Relaxed structures: Co2Al9 with Fe on 1 of 4 Co sites and Pb on 2 of 18 Al sites

The cell and atoms relaxed within their starting symmetry. The learned potential PET-MAD chose the sites of any additives.

The crystal (Al16Co3FePb2), relaxed in r2SCAN:
22
Lattice="6.2807 -0.0467 0.0258 -0.0474 6.3428 0.0055 -0.7731 0.0133 8.6872" pbc="T T T"
Al 5.565 1.94 0.043
Al 3.146 3.183 0.09
Al 0.607 4.433 0.111
Al 4.417 5.609 0.417
Co 1.316 2.43 1.387
Al 0.326 0.255 1.964
Al 3.473 1.298 1.968
Al 5.482 3.394 2.297
Al 2.24 4.589 2.278
Co 4.459 5.594 2.854
Al 1.327 2.301 3.775
Al 2.748 0.056 4.315
Al 0.304 5.178 4.283
Al 5.233 1.014 4.373
Pb 3.823 3.692 4.69
Fe 1.009 0.685 5.769
Pb 0.224 3.083 6.367
Al 3.162 1.57 6.583
Al 2.124 5.201 6.82
Al 5.146 6.079 6.769
Co 4.098 3.908 7.365
Al 1.017 0.719 8.353
